Relaxed crystal structures

AlNb3O6 (P-62m), relaxed in r2SCAN:
{"group": "P-62m", "cell": {"a": 4.999, "c": 5.205}, "sites": [["Al", "1a", 0, 0, 0], ["Nb", "3g", 0.3401, 0, 0.5], ["O", "6i", 0.6956, 0, 0.2456]]}

AlNb3O6 (R-3), relaxed in r2SCAN:
{"group": "R-3", "cell": {"a": 7.892, "c": 13.972}, "sites": [["Al", "6c", 0, 0, 0.2717], ["Nb", "18f", 0.7915, 0.7721, 0.0781], ["O", "18f", 0.177, 0.4321, -0.0006], ["O", "18f", 0.1713, 0.2045, 0.1766]]}

AlNb3O6 (P1), relaxed in r2SCAN:
{"group": "P1", "cell": {"a": 6.467, "b": 6.755, "c": 6.716, "alpha": 108.85, "beta": 106.65, "gamma": 107.07}, "sites": [["Al", "1a", 0.5, 0.5, 0.5], ["Al", "1a", 0.1571, 0.6976, 0.5561], ["Nb", "1a", 0.3379, 0.1289, 0.0361], ["Nb", "1a", 0.0043, 0.3142, 0.0974], ["Nb", "1a", 0.1024, 0.0283, 0.3338], ["Nb", "1a", 0.6589, 0.8825, 0.9868], ["Nb", "1a", 0.956, 0.6704, 0.9135], ["Nb", "1a", 0.8523, 0.9831, 0.6658], ["O", "1a", 0.3696, 0.4447, 0.1832], ["O", "1a", 0.1626, 0.4054, 0.4539], ["O", "1a", 0.4376, 0.192, 0.3753], ["O", "1a", 0.6061, 0.5485, 0.8101], ["O", "1a", 0.8377, 0.6355, 0.5622], ["O", "1a", 0.508, 0.8043, 0.6182], ["O", "1a", 0.2666, 0.7684, 0.8749], ["O", "1a", 0.9033, 0.3139, 0.7836], ["O", "1a", 0.7666, 0.95, 0.324], ["O", "1a", 0.6734, 0.2165, 0.0756], ["O", "1a", 0.066, 0.6892, 0.2554], ["O", "1a", 0.1862, 0.0137, 0.6712]]}

AlNb3O6 (R3m), relaxed in r2SCAN:
{"group": "R3m", "cell": {"a": 6.082, "c": 56.302}, "sites": [["Al", "3a", 0, 0, 0.7178], ["Al", "3a", 0, 0, 0.4068], ["Al", "3a", 0, 0, 0.842], ["Al", "3a", 0, 0, 0.5314], ["Al", "3a", 0, 0, 0.9363], ["Nb", "9b", 0.1522, 0.8478, 0.0206], ["Nb", "9b", 0.8404, 0.1596, 0.98], ["Nb", "9b", 0.1528, 0.8472, 0.1451], ["Nb", "9b", 0.8471, 0.1529, 0.1041], ["Nb", "9b", 0.846, 0.154, 0.2286], ["O", "9b", 0.4942, 0.5058, 0.0004], ["O", "9b", 0.8254, 0.1746, 0.0408], ["O", "9b", 0.1376, 0.8624, 0.958], ["O", "3a", 0, 0, 0.3756], ["O", "3a", 0, 0, 0.631], ["O", "9b", 0.5002, 0.4998, 0.1248], ["O", "9b", 0.8262, 0.1738, 0.1653], ["O", "9b", 0.1747, 0.8253, 0.0845], ["O", "3a", 0, 0, 0.5001], ["O", "3a", 0, 0, 0.7495], ["O", "3a", 0, 0, 0.8737], ["O", "9b", 0.1762, 0.8238, 0.2091], ["O", "9b", 0.5271, 0.4729, 0.2479], ["O", "3a", 0, 0, 0.2513]]}

AlNb3O6 (P-1), relaxed in r2SCAN:
{"group": "P-1", "cell": {"a": 5.272, "b": 6.75, "c": 8.063, "alpha": 84.35, "beta": 111.13, "gamma": 76.19}, "sites": [["Al", "2i", 0.0646, 0.661, 0.5397], ["Nb", "2i", 0.1392, 0.2495, 0.0928], ["Nb", "2i", 0.7883, 0.0249, 0.1536], ["Nb", "2i", 0.346, 0.7837, 0.2165], ["O", "2i", 0.5984, 0.787, 0.0594], ["O", "2i", 0.2054, 0.5516, 0.1337], ["O", "2i", 0.9033, 0.2679, 0.2533], ["O", "2i", 0.4809, 0.0429, 0.2787], ["O", "2i", 0.1111, 0.8205, 0.3757], ["O", "2i", 0.7378, 0.6016, 0.4336]]}

AlNb3O6 (P63/mcm), relaxed in r2SCAN:
{"group": "P6_3/mcm", "cell": {"a": 5.015, "c": 10.024}, "sites": [["Al", "2b", 0, 0, 0], ["Nb", "6g", 0.341, 0, 0.25], ["O", "12k", 0.6937, 0, 0.1181]]}

AlNb3O6 (R3m), relaxed in r2SCAN:
{"group": "R3m", "cell": {"a": 6.01, "c": 56.998}, "sites": [["Al", "3a", 0, 0, 0.7175], ["Al", "3a", 0, 0, 0.4061], ["Al", "3a", 0, 0, 0.8399], ["Al", "3a", 0, 0, 0.5327], ["Al", "3a", 0, 0, 0.2818], ["Nb", "9b", 0.1532, 0.8468, 0.02], ["Nb", "9b", 0.8439, 0.1561, 0.9788], ["Nb", "9b", 0.1538, 0.8462, 0.1445], ["Nb", "9b", 0.8468, 0.1532, 0.1037], ["Nb", "9b", 0.8213, 0.1787, 0.2295], ["O", "9b", 0.4985, 0.5015, -0.0001], ["O", "9b", 0.8263, 0.1737, 0.0402], ["O", "9b", 0.1744, 0.8256, 0.9592], ["O", "3a", 0, 0, 0.3751], ["O", "3a", 0, 0, 0.6285], ["O", "9b", 0.5003, 0.4997, 0.1242], ["O", "9b", 0.8272, 0.1728, 0.1643], ["O", "9b", 0.1742, 0.8258, 0.0838], ["O", "3a", 0, 0, 0.5009], ["O", "3a", 0, 0, 0.7486], ["O", "3a", 0, 0, 0.8709], ["O", "9b", 0.1696, 0.8304, 0.2097], ["O", "9b", 0.5033, 0.4967, 0.2469], ["O", "3a", 0, 0, 0.2501]]}

AlNb3O6 (P1), relaxed in r2SCAN:
{"group": "P1", "cell": {"a": 5.208, "b": 6.753, "c": 7.736, "alpha": 87.86, "beta": 110.81, "gamma": 74.09}, "sites": [["Al", "1a", 0.058, 0.64, 0.538], ["Al", "1a", 0.6143, 0.3793, 0.4211], ["Nb", "1a", 0.0889, 0.2596, 0.1115], ["Nb", "1a", 0.8804, 0.7382, 0.9365], ["Nb", "1a", 0.7632, 0.044, 0.1845], ["Nb", "1a", 0.1979, 0.9846, 0.8539], ["Nb", "1a", 0.3248, 0.8271, 0.2325], ["Nb", "1a", 0.6287, 0.229, 0.7907], ["O", "1a", 0.5857, 0.8008, 0.0745], ["O", "1a", 0.3664, 0.2228, 0.9515], ["O", "1a", 0.2369, 0.5487, 0.1752], ["O", "1a", 0.7778, 0.4633, 0.8898], ["O", "1a", 0.8265, 0.3006, 0.27], ["O", "1a", 0.1061, 0.7212, 0.7614], ["O", "1a", 0.4655, 0.0938, 0.3222], ["O", "1a", 0.5548, 0.9565, 0.7523], ["O", "1a", 0.081, 0.8428, 0.398], ["O", "1a", 0.8701, 0.1894, 0.6318], ["O", "1a", 0.7096, 0.616, 0.4521], ["O", "1a", 0.3538, 0.428, 0.5459]]}

AlNb3O6 (P-1), relaxed in r2SCAN:
{"group": "P-1", "cell": {"a": 6.528, "b": 6.721, "c": 6.533, "alpha": 101.14, "beta": 75, "gamma": 88.87}, "sites": [["Al", "2i", 0.3019, 0.2069, 0.3782], ["Nb", "2i", 0.2832, 0.8651, -0.0034], ["Nb", "2i", 0.1168, 0.2874, -0.0016], ["Nb", "2i", 0.8828, 0.0665, 0.3234], ["O", "2i", 0.3849, 0.1793, 0.0551], ["O", "2i", 0.18, 0.5946, 0.0059], ["O", "2i", 0.2039, 0.9511, 0.3347], ["O", "2i", 0.588, 0.1906, 0.3352], ["O", "2i", 0.0566, 0.3129, 0.3351], ["O", "2i", 0.7834, 0.7759, 0.3309]]}

AlNb3O6 (R-3c), relaxed in r2SCAN:
{"group": "R-3c", "cell": {"a": 5.009, "c": 30.225}, "sites": [["Al", "6b", 0, 0, 0], ["Nb", "6a", 0, 0, 0.25], ["Nb", "12c", 0, 0, 0.0893], ["O", "36f", 0.0081, 0.3053, 0.4599]]}
